Relaxed structures from a DFT study of Ru(dmpd)2 adsorbed on Ru(10-11)

They can include metastable forms and reference structures, such as a clean host or a free molecule. Learned potentials proposed many of the starting structures, and made any amorphous part.

A slab (C14H22Ru97), relaxed in rev-vdW-DF2 with the first 48 atoms held:
133
Lattice="12.7002 0 0 -2.2867 12.4927 0 0 0 27.5" pbc="T T F"
Ru -0.196 1.928 6
Ru 6.154 1.928 6
Ru 1.54 4.01 6
Ru 7.89 4.01 6
Ru 3.275 6.092 6
Ru 9.625 6.092 6
Ru -1.339 8.174 6
Ru 5.011 8.174 6
Ru 0.396 10.256 6
Ru 6.746 10.256 6
Ru 2.132 12.338 6
Ru 8.482 12.338 6
Ru 2.401 1.528 6.343
Ru 8.751 1.528 6.343
Ru 4.136 3.61 6.343
Ru 10.486 3.61 6.343
Ru -0.478 5.692 6.343
Ru 5.872 5.692 6.343
Ru 1.257 7.774 6.343
Ru 7.607 7.774 6.343
Ru 2.993 9.856 6.343
Ru 9.343 9.856 6.343
Ru -1.622 11.938 6.343
Ru 4.728 11.938 6.343
Ru 4.419 1.61 8.058
Ru 10.769 1.61 8.058
Ru -0.196 3.692 8.058
Ru 6.154 3.692 8.058
Ru 1.54 5.774 8.058
Ru 7.89 5.774 8.058
Ru 3.275 7.856 8.058
Ru 9.625 7.856 8.058
Ru -1.339 9.939 8.058
Ru 5.011 9.939 8.058
Ru 0.396 12.021 8.058
Ru 6.746 12.021 8.058
Ru 0.665 1.21 8.401
Ru 7.015 1.21 8.401
Ru 2.401 3.292 8.401
Ru 8.751 3.292 8.401
Ru 4.136 5.374 8.401
Ru 10.486 5.374 8.401
Ru -0.478 7.456 8.401
Ru 5.872 7.456 8.401
Ru 1.257 9.539 8.401
Ru 7.607 9.539 8.401
Ru 2.993 11.621 8.401
Ru 9.343 11.621 8.401
Ru -0.196 5.458 10.148
Ru 3.266 9.633 10.149
Ru 2.682 1.302 10.151
Ru 9.023 1.294 10.151
Ru 4.413 3.376 10.152
Ru 10.759 3.381 10.155
Ru 6.144 5.466 10.152
Ru 1.53 7.544 10.155
Ru 7.887 7.549 10.155
Ru 9.618 9.624 10.167
Ru -1.353 11.71 10.156
Ru 5.008 11.708 10.152
Ru 5.277 0.895 10.48
Ru 11.624 0.904 10.476
Ru 0.662 2.977 10.482
Ru 7.012 2.984 10.48
Ru 2.399 5.06 10.481
Ru 8.741 5.075 10.489
Ru 4.124 7.145 10.478
Ru 10.473 7.141 10.471
Ru -0.502 9.226 10.497
Ru 5.872 9.225 10.482
Ru 1.243 11.306 10.479
Ru 7.616 11.293 10.483
Ru 0.972 0.966 12.145
Ru 7.312 0.961 12.146
Ru 2.704 3.044 12.149
Ru 9.049 3.045 12.146
Ru 4.441 5.119 12.146
Ru 10.803 5.105 12.127
Ru -0.161 7.19 12.134
Ru 6.149 7.196 12.134
Ru 1.553 9.286 12.141
Ru 3.284 11.369 12.149
Ru 9.672 11.394 12.136
Ru 7.875 9.334 12.174
Ru 3.545 0.587 12.427
Ru 9.888 0.596 12.421
Ru 5.275 2.658 12.43
Ru 11.624 2.662 12.427
Ru 0.664 4.74 12.426
Ru 7.004 4.743 12.424
Ru 2.398 6.828 12.427
Ru 8.732 6.79 12.437
Ru 4.108 8.899 12.42
Ru -0.461 11.018 12.421
Ru 5.85 10.988 12.447
Ru 10.538 8.895 12.562
C 7.385 9.82 14.248
C 9.871 7.701 14.273
H 8.764 7.511 14.398
H 6.356 10.236 14.444
H 10.618 0.201 14.455
H 7.296 8.714 14.537
H 10.454 6.831 14.596
C 10.447 8.971 14.77
H -0.304 8.021 14.986
C 8.387 10.603 14.988
C 9.714 10.145 15.23
H -0.31 9.758 15.347
C 8.065 12.032 15.323
C -0.894 8.829 15.443
H 7.001 12.182 15.552
H 10.357 10.874 15.737
H 8.683 12.413 16.15
H 6.854 6.323 16.15
H 8.697 6.336 16.328
Ru 8.243 8.934 16.338
H -1.018 8.605 16.519
C 7.736 6.77 16.62
H 7.49 11.267 17.708
C 7.604 7.471 17.83
H 5.44 7.578 17.935
C 7.466 10.188 17.88
C 8.817 8.193 18.237
H 6.493 9.84 18.223
H 9.894 11.416 18.218
C 8.711 9.612 18.345
H 9.788 7.698 18.352
C 6.31 7.473 18.6
H 10.843 9.94 18.556
C 9.889 10.452 18.745
H 6.217 6.503 19.113
H 6.274 8.248 19.374
H 9.831 10.673 19.824

A slab (C14H22Ru97), relaxed in rev-vdW-DF2 with the first 48 atoms held:
133
Lattice="12.7002 0 0 -2.2867 12.4927 0 0 0 27.5" pbc="T T F"
Ru -0.196 1.928 6
Ru 6.154 1.928 6
Ru 1.54 4.01 6
Ru 7.89 4.01 6
Ru 3.275 6.092 6
Ru 9.625 6.092 6
Ru -1.339 8.174 6
Ru 5.011 8.174 6
Ru 0.396 10.256 6
Ru 6.746 10.256 6
Ru 2.132 12.338 6
Ru 8.482 12.338 6
Ru 2.401 1.528 6.343
Ru 8.751 1.528 6.343
Ru 4.136 3.61 6.343
Ru 10.486 3.61 6.343
Ru -0.478 5.692 6.343
Ru 5.872 5.692 6.343
Ru 1.257 7.774 6.343
Ru 7.607 7.774 6.343
Ru 2.993 9.856 6.343
Ru 9.343 9.856 6.343
Ru -1.622 11.938 6.343
Ru 4.728 11.938 6.343
Ru 4.419 1.61 8.058
Ru 10.769 1.61 8.058
Ru -0.196 3.692 8.058
Ru 6.154 3.692 8.058
Ru 1.54 5.774 8.058
Ru 7.89 5.774 8.058
Ru 3.275 7.856 8.058
Ru 9.625 7.856 8.058
Ru -1.339 9.939 8.058
Ru 5.011 9.939 8.058
Ru 0.396 12.021 8.058
Ru 6.746 12.021 8.058
Ru 0.665 1.21 8.401
Ru 7.015 1.21 8.401
Ru 2.401 3.292 8.401
Ru 8.751 3.292 8.401
Ru 4.136 5.374 8.401
Ru 10.486 5.374 8.401
Ru -0.478 7.456 8.401
Ru 5.872 7.456 8.401
Ru 1.257 9.539 8.401
Ru 7.607 9.539 8.401
Ru 2.993 11.621 8.401
Ru 9.343 11.621 8.401
Ru 2.677 1.302 10.149
Ru 4.409 3.382 10.133
Ru -0.202 5.461 10.149
Ru 6.147 5.453 10.146
Ru 9.021 1.296 10.159
Ru 10.763 3.381 10.154
Ru 1.529 7.537 10.152
Ru 7.888 7.544 10.151
Ru 3.27 9.631 10.157
Ru 9.621 9.625 10.153
Ru -1.342 11.709 10.152
Ru 4.992 11.717 10.172
Ru 5.258 0.908 10.513
Ru 11.617 0.894 10.476
Ru 0.658 2.974 10.472
Ru 7.013 2.983 10.474
Ru 2.403 5.057 10.474
Ru 8.747 5.067 10.478
Ru 10.485 7.144 10.482
Ru 4.13 7.152 10.476
Ru -0.488 9.227 10.482
Ru 5.863 9.233 10.477
Ru 1.263 11.316 10.495
Ru 7.59 11.307 10.479
Ru 0.958 0.965 12.134
Ru 9.069 3.047 12.133
Ru 2.677 3.062 12.126
Ru 4.447 5.116 12.136
Ru 10.793 5.119 12.147
Ru -0.174 7.196 12.147
Ru 6.178 7.201 12.138
Ru 1.561 9.252 12.125
Ru 7.918 9.279 12.142
Ru 9.636 11.369 12.141
Ru 7.332 0.974 12.167
Ru 3.279 11.347 12.197
Ru 9.909 0.574 12.429
Ru 11.631 2.656 12.43
Ru 0.661 4.74 12.428
Ru 7.022 4.767 12.418
Ru 2.401 6.808 12.424
Ru 8.746 6.824 12.426
Ru 4.15 8.861 12.425
Ru 10.475 8.902 12.428
Ru -0.498 10.974 12.434
Ru 5.908 10.966 12.427
Ru 3.522 0.58 12.521
Ru 5.287 2.657 12.529
H 3.866 11.793 14.048
H 6.788 0.983 14.304
H 0.259 10.535 14.316
C 6.32 1.99 14.363
C 2.933 11.454 14.588
C 1.672 12.171 14.641
C 4.907 2.201 14.685
C 3.872 1.151 14.754
H 7.014 2.725 14.78
H 2.921 10.394 14.857
H 2.905 1.514 15.118
H 3.521 3.824 15.078
H 5.226 4.308 15.108
C 0.465 11.358 15.065
H -0.434 11.971 15.21
C 4.531 3.502 15.38
H 0.665 10.787 15.987
H 5.66 11.467 16.069
Ru 5.422 0.364 16.239
H 8.048 0.809 16.274
H 4.548 3.379 16.473
C 5.248 12.369 16.534
H 0.774 12.378 17.62
C 4.529 12.256 17.747
C 1.846 12.278 17.829
H 4.473 10.1 17.911
H 3.061 2.331 18.119
C 6.18 1.029 18.15
C 4.77 1.014 18.271
H 6.743 1.964 18.252
H 2.095 11.307 18.26
H 4.567 3.142 18.645
C 4.525 10.989 18.558
C 3.982 2.213 18.708
H 5.47 10.932 19.123
H 3.713 10.95 19.293
H 3.677 2.084 19.76

A slab (C14H22Ru97), relaxed in rev-vdW-DF2 with the first 48 atoms held:
133
Lattice="12.7002 0 0 -2.2867 12.4927 0 0 0 27.5" pbc="T T F"
Ru -0.196 1.928 6
Ru 6.154 1.928 6
Ru 1.54 4.01 6
Ru 7.89 4.01 6
Ru 3.275 6.092 6
Ru 9.625 6.092 6
Ru -1.339 8.174 6
Ru 5.011 8.174 6
Ru 0.396 10.256 6
Ru 6.746 10.256 6
Ru 2.132 12.338 6
Ru 8.482 12.338 6
Ru 2.401 1.528 6.343
Ru 8.751 1.528 6.343
Ru 4.136 3.61 6.343
Ru 10.486 3.61 6.343
Ru -0.478 5.692 6.343
Ru 5.872 5.692 6.343
Ru 1.257 7.774 6.343
Ru 7.607 7.774 6.343
Ru 2.993 9.856 6.343
Ru 9.343 9.856 6.343
Ru -1.622 11.938 6.343
Ru 4.728 11.938 6.343
Ru 4.419 1.61 8.058
Ru 10.769 1.61 8.058
Ru -0.196 3.692 8.058
Ru 6.154 3.692 8.058
Ru 1.54 5.774 8.058
Ru 7.89 5.774 8.058
Ru 3.275 7.856 8.058
Ru 9.625 7.856 8.058
Ru -1.339 9.939 8.058
Ru 5.011 9.939 8.058
Ru 0.396 12.021 8.058
Ru 6.746 12.021 8.058
Ru 0.665 1.21 8.401
Ru 7.015 1.21 8.401
Ru 2.401 3.292 8.401
Ru 8.751 3.292 8.401
Ru 4.136 5.374 8.401
Ru 10.486 5.374 8.401
Ru -0.478 7.456 8.401
Ru 5.872 7.456 8.401
Ru 1.257 9.539 8.401
Ru 7.607 9.539 8.401
Ru 2.993 11.621 8.401
Ru 9.343 11.621 8.401
Ru 2.679 1.306 10.148
Ru 4.412 3.384 10.148
Ru 10.756 3.382 10.147
Ru 7.878 7.545 10.15
Ru 9.617 9.626 10.146
Ru 5.002 11.714 10.142
Ru 9.03 1.296 10.157
Ru -0.2 5.463 10.154
Ru 6.144 5.461 10.151
Ru 1.533 7.543 10.156
Ru 3.265 9.632 10.152
Ru -1.355 11.713 10.154
Ru 5.277 0.891 10.474
Ru 11.623 0.876 10.505
Ru 0.655 2.984 10.478
Ru 7.016 2.98 10.474
Ru 2.397 5.061 10.479
Ru 8.744 5.071 10.473
Ru 4.131 7.15 10.482
Ru 10.481 7.152 10.483
Ru -0.494 9.233 10.49
Ru 5.875 9.236 10.499
Ru 1.236 11.309 10.482
Ru 7.599 11.317 10.505
Ru 0.984 0.991 12.131
Ru 7.286 0.981 12.13
Ru 2.708 3.049 12.145
Ru 9.06 3.052 12.137
Ru 4.438 5.122 12.146
Ru 10.79 5.125 12.142
Ru -0.173 7.198 12.144
Ru 6.17 7.203 12.144
Ru 1.562 9.279 12.147
Ru 3.286 11.362 12.142
Ru 7.907 9.255 12.161
Ru 9.651 11.399 12.217
Ru 3.553 0.593 12.418
Ru 5.274 2.666 12.425
Ru 11.629 2.694 12.423
Ru 0.661 4.745 12.431
Ru 7.01 4.74 12.423
Ru 2.396 6.824 12.43
Ru 8.731 6.777 12.416
Ru 4.106 8.897 12.426
Ru 10.513 8.874 12.448
Ru -0.423 11.012 12.432
Ru 9.9 0.585 12.495
Ru 5.856 10.981 12.462
C 9.213 10.012 14.045
H 6.511 10.299 14.24
H 8.197 9.598 14.265
C 9.528 11.412 14.409
H 9.958 9.284 14.481
H 7.905 1.556 14.597
H -1.026 10.999 14.563
C 8.531 12.453 14.737
C 6.269 11.238 14.81
C 7.065 12.451 14.833
H 0.795 0.184 15.002
H 11.278 0.91 15.031
C -1.811 11.626 15.053
H 5.245 11.306 15.184
C 8.647 1.207 15.34
H 9.347 2.036 15.511
H -1.819 11.301 16.107
H 8.102 0.989 16.27
H 8.206 8.393 16.314
Ru 7.831 11.003 16.325
H 6.366 8.509 16.474
C 7.344 8.915 16.749
H 12.443 0.841 17.737
H 9.945 0.912 17.694
C 7.569 12.341 17.945
C 7.48 9.645 17.951
H 9.734 9.688 18.051
C 8.804 10.267 18.11
C 8.839 11.679 18.193
H -1.694 11.835 18.218
C 10.112 12.45 18.391
H 5.392 9.789 18.498
H 6.674 12.126 18.531
C 6.381 9.712 18.974
H 12.443 0.322 19.43
H 6.394 8.781 19.566
H 6.506 10.538 19.684

A slab (C14H22Ru97), relaxed in rev-vdW-DF2 with the first 48 atoms held:
133
Lattice="12.7002 0 0 -2.2867 12.4927 0 0 0 27.5" pbc="T T F"
Ru -0.196 1.928 6
Ru 6.154 1.928 6
Ru 1.54 4.01 6
Ru 7.89 4.01 6
Ru 3.275 6.092 6
Ru 9.625 6.092 6
Ru -1.339 8.174 6
Ru 5.011 8.174 6
Ru 0.396 10.256 6
Ru 6.746 10.256 6
Ru 2.132 12.338 6
Ru 8.482 12.338 6
Ru 2.401 1.528 6.343
Ru 8.751 1.528 6.343
Ru 4.136 3.61 6.343
Ru 10.486 3.61 6.343
Ru -0.478 5.692 6.343
Ru 5.872 5.692 6.343
Ru 1.257 7.774 6.343
Ru 7.607 7.774 6.343
Ru 2.993 9.856 6.343
Ru 9.343 9.856 6.343
Ru -1.622 11.938 6.343
Ru 4.728 11.938 6.343
Ru 4.419 1.61 8.058
Ru 10.769 1.61 8.058
Ru -0.196 3.692 8.058
Ru 6.154 3.692 8.058
Ru 1.54 5.774 8.058
Ru 7.89 5.774 8.058
Ru 3.275 7.856 8.058
Ru 9.625 7.856 8.058
Ru -1.339 9.939 8.058
Ru 5.011 9.939 8.058
Ru 0.396 12.021 8.058
Ru 6.746 12.021 8.058
Ru 0.665 1.21 8.401
Ru 7.015 1.21 8.401
Ru 2.401 3.292 8.401
Ru 8.751 3.292 8.401
Ru 4.136 5.374 8.401
Ru 10.486 5.374 8.401
Ru -0.478 7.456 8.401
Ru 5.872 7.456 8.401
Ru 1.257 9.539 8.401
Ru 7.607 9.539 8.401
Ru 2.993 11.621 8.401
Ru 9.343 11.621 8.401
Ru 2.675 1.299 10.139
Ru 4.406 3.382 10.145
Ru -0.202 5.462 10.148
Ru -1.338 11.711 10.147
Ru 9.022 1.295 10.157
Ru 10.768 3.385 10.152
Ru 6.149 5.457 10.152
Ru 1.532 7.542 10.153
Ru 7.885 7.543 10.152
Ru 3.269 9.63 10.157
Ru 9.62 9.623 10.151
Ru 4.995 11.718 10.17
Ru 5.26 0.915 10.515
Ru 11.615 0.896 10.478
Ru 0.666 2.971 10.474
Ru 7.005 2.966 10.494
Ru 2.399 5.064 10.471
Ru 8.743 5.066 10.482
Ru 10.48 7.139 10.482
Ru 4.133 7.15 10.475
Ru -0.489 9.223 10.479
Ru 5.866 9.237 10.481
Ru 1.247 11.303 10.472
Ru 7.594 11.31 10.477
Ru 0.976 0.95 12.137
Ru 9.087 3.044 12.125
Ru 2.676 3.063 12.124
Ru 4.43 5.133 12.133
Ru 10.797 5.12 12.147
Ru -0.172 7.201 12.147
Ru 6.173 7.213 12.14
Ru 1.557 9.271 12.133
Ru 7.918 9.281 12.143
Ru 3.281 11.348 12.15
Ru 9.65 11.365 12.139
Ru 7.328 0.977 12.201
Ru 9.932 0.567 12.427
Ru 11.641 2.659 12.423
Ru 0.662 4.743 12.427
Ru 7.024 4.762 12.433
Ru 2.401 6.82 12.43
Ru 8.751 6.834 12.428
Ru 4.138 8.89 12.428
Ru 10.484 8.908 12.426
Ru -0.5 10.973 12.42
Ru 5.893 10.956 12.427
Ru 3.556 0.566 12.542
Ru 5.269 2.683 12.527
H 6.9 0.326 14.049
H 7.61 4.107 14.324
H 3.058 11.909 14.367
C 2.009 12.234 14.48
C 7.106 1.304 14.578
C 6.212 2.445 14.616
C 3.858 1.116 14.68
C 4.748 2.3 14.732
H 8.149 1.464 14.866
H 1.368 11.449 14.887
H 1.796 0.528 15.028
H 2.055 2.281 14.986
H 4.24 3.197 15.1
C 6.821 3.759 15.056
H 6.071 4.547 15.203
C 2.492 1.326 15.322
H 7.403 3.64 15.984
H 4.119 10.595 16.001
H 5.602 11.676 16.176
Ru 5.745 0.847 16.251
H 2.565 1.339 16.42
C 4.558 11.493 16.452
C 4.044 11.945 17.706
H 3.885 2.397 17.87
C 6.873 0.779 18.024
H 7.948 0.996 18.028
C 4.545 1.532 17.987
H 5.759 3.98 17.953
H 2.436 10.534 18.003
C 5.925 1.837 18.203
H 7.437 3.398 18.178
H 4.057 0.657 18.412
C 6.389 3.241 18.468
C 3.178 11.095 18.592
H 3.812 10.357 19.112
H 2.659 11.671 19.368
H 6.31 3.444 19.549
